Relaxed structures: Fm-3m Pt(110) on Pm-3m PrHg(110)

6 cells of Pt(110) on 3 of PrHg(110), with [1-11] along [1-11]; the film is strained by −2.8% and −2.8% in the plane and +5.3% along its normal. The learned potential PET-MAD placed the film on the substrate, for up to three pairs of terminations. DFT then relaxed up to 6 Å on each side of the interface, with the rest of the substrate held and the rest of the film rigid, and the same atoms of each slab alone.

The interface (Hg15Pr15Pt54), relaxed in r2SCAN+rVV10:
84
Lattice="3.8251 5.4096 0 -7.6502 5.4096 0 0 0 38.4" pbc="T T F"
Pr -3.829 5.393 6.67
Pr -0.003 5.393 6.67
Pr -3.828 10.802 6.67
Hg -1.915 2.689 6.86
Hg -5.741 8.098 6.86
Hg -1.915 8.098 6.86
Hg -5.73 5.41 9.345
Hg -1.905 5.41 9.345
Hg 1.92 5.41 9.345
Pr 0.002 2.701 9.585
Pr -3.823 8.111 9.585
Pr 0.002 8.111 9.585
Pr 0 0 12.301
Hg -1.913 2.705 12.301
Hg 1.913 2.705 12.301
Pr -3.825 5.41 12.301
Pr 0 5.41 12.301
Hg -1.913 8.114 12.301
Pr -3.84 2.777 14.824
Pr -3.876 8.178 14.912
Hg 1.889 5.441 15.041
Hg -5.765 5.484 15.099
Hg -1.934 5.458 15.067
Pr -0.117 2.804 15.67
Hg -1.725 7.648 17.339
Hg -2.641 2.349 17.609
Hg -5.385 7.947 17.588
Pr -3.364 10.252 18.139
Pr -3.611 5.313 18.199
Pt -0.232 2.44 18.669
Pr 0.394 5.186 19.384
Pt -3.421 7.704 19.812
Pt -0.841 8.43 19.819
Pt -5.862 6.653 20.008
Pt -2.137 3.905 20.163
Pt 3.008 5.87 20.386
Pt 2.356 3.573 21.44
Pt -4.025 5.334 21.411
Pt -1.51 6.232 21.377
Pt -2.706 9.797 21.448
Pt -0.164 2.745 21.529
Pt 1.016 7.144 21.556
Pt 0.42 4.922 22.94
Pt -5.937 6.7 22.902
Pt -3.398 7.591 22.925
Pt -0.86 8.49 22.913
Pt -2.137 4.046 22.982
Pt 2.983 5.782 23.062
Pt -0.214 2.659 24.407
Pt 2.329 3.522 24.404
Pt -4.05 5.362 24.396
Pt -1.49 6.273 24.403
Pt 1.052 7.175 24.423
Pt -2.75 9.837 24.405
Pt -2.126 4.004 25.877
Pt 0.424 4.905 25.877
Pt 2.974 5.807 25.877
Pt -5.951 6.708 25.877
Pt -3.401 7.61 25.877
Pt -0.851 8.512 25.877
Pt -0.214 2.652 27.331
Pt 2.336 3.554 27.331
Pt -4.039 5.357 27.331
Pt -1.489 6.258 27.331
Pt 1.061 7.16 27.331
Pt -2.764 9.865 27.331
Pt -2.126 4.005 28.81
Pt 0.424 4.907 28.81
Pt 2.974 5.808 28.81
Pt -5.951 6.71 28.81
Pt -3.401 7.611 28.81
Pt -0.851 8.513 28.81
Pt -0.212 2.651 30.327
Pt 2.337 3.552 30.327
Pt -4.038 5.356 30.327
Pt -1.488 6.257 30.327
Pt 1.063 7.159 30.327
Pt -2.763 9.864 30.327
Pt -2.124 4.003 31.635
Pt 0.426 4.905 31.635
Pt 2.976 5.806 31.635
Pt -5.949 6.708 31.635
Pt -3.399 7.61 31.635
Pt -0.849 8.511 31.635

The strained slab of Fm-3m Pt(110) alone (Pt54), relaxed in r2SCAN+rVV10:
54
Lattice="3.8251 5.4096 0 -7.6502 5.4096 0 0 0 25.6" pbc="T T F"
Pt -2.138 3.986 7.108
Pt 0.412 4.888 7.108
Pt 2.962 5.789 7.108
Pt -5.963 6.691 7.108
Pt -3.413 7.592 7.108
Pt -0.863 8.494 7.108
Pt -0.226 2.634 8.402
Pt 2.324 3.535 8.402
Pt -4.051 5.338 8.402
Pt -1.501 6.24 8.402
Pt 1.049 7.141 8.402
Pt -2.776 9.846 8.402
Pt -2.139 3.986 9.918
Pt 0.412 4.887 9.918
Pt 2.962 5.789 9.918
Pt -5.964 6.691 9.918
Pt -3.413 7.592 9.918
Pt -0.863 8.494 9.918
Pt -0.226 2.634 11.346
Pt 2.324 3.535 11.346
Pt -4.051 5.338 11.346
Pt -1.501 6.24 11.346
Pt 1.049 7.141 11.346
Pt -2.776 9.846 11.346
Pt -2.139 3.986 12.803
Pt 0.412 4.888 12.803
Pt 2.962 5.789 12.803
Pt -5.964 6.691 12.803
Pt -3.414 7.592 12.803
Pt -0.863 8.494 12.803
Pt -0.226 2.635 14.257
Pt 2.324 3.536 14.257
Pt -4.051 5.339 14.257
Pt -1.501 6.241 14.257
Pt 1.049 7.142 14.257
Pt -2.776 9.847 14.257
Pt -2.138 3.987 15.736
Pt 0.412 4.889 15.736
Pt 2.962 5.79 15.736
Pt -5.963 6.692 15.736
Pt -3.413 7.594 15.736
Pt -0.863 8.495 15.736
Pt -0.225 2.633 17.253
Pt 2.325 3.535 17.253
Pt -4.05 5.338 17.253
Pt -1.5 6.24 17.253
Pt 1.05 7.141 17.253
Pt -2.775 9.846 17.253
Pt -2.136 3.986 18.561
Pt 0.414 4.887 18.561
Pt 2.964 5.789 18.561
Pt -5.961 6.69 18.561
Pt -3.411 7.592 18.561
Pt -0.861 8.494 18.561
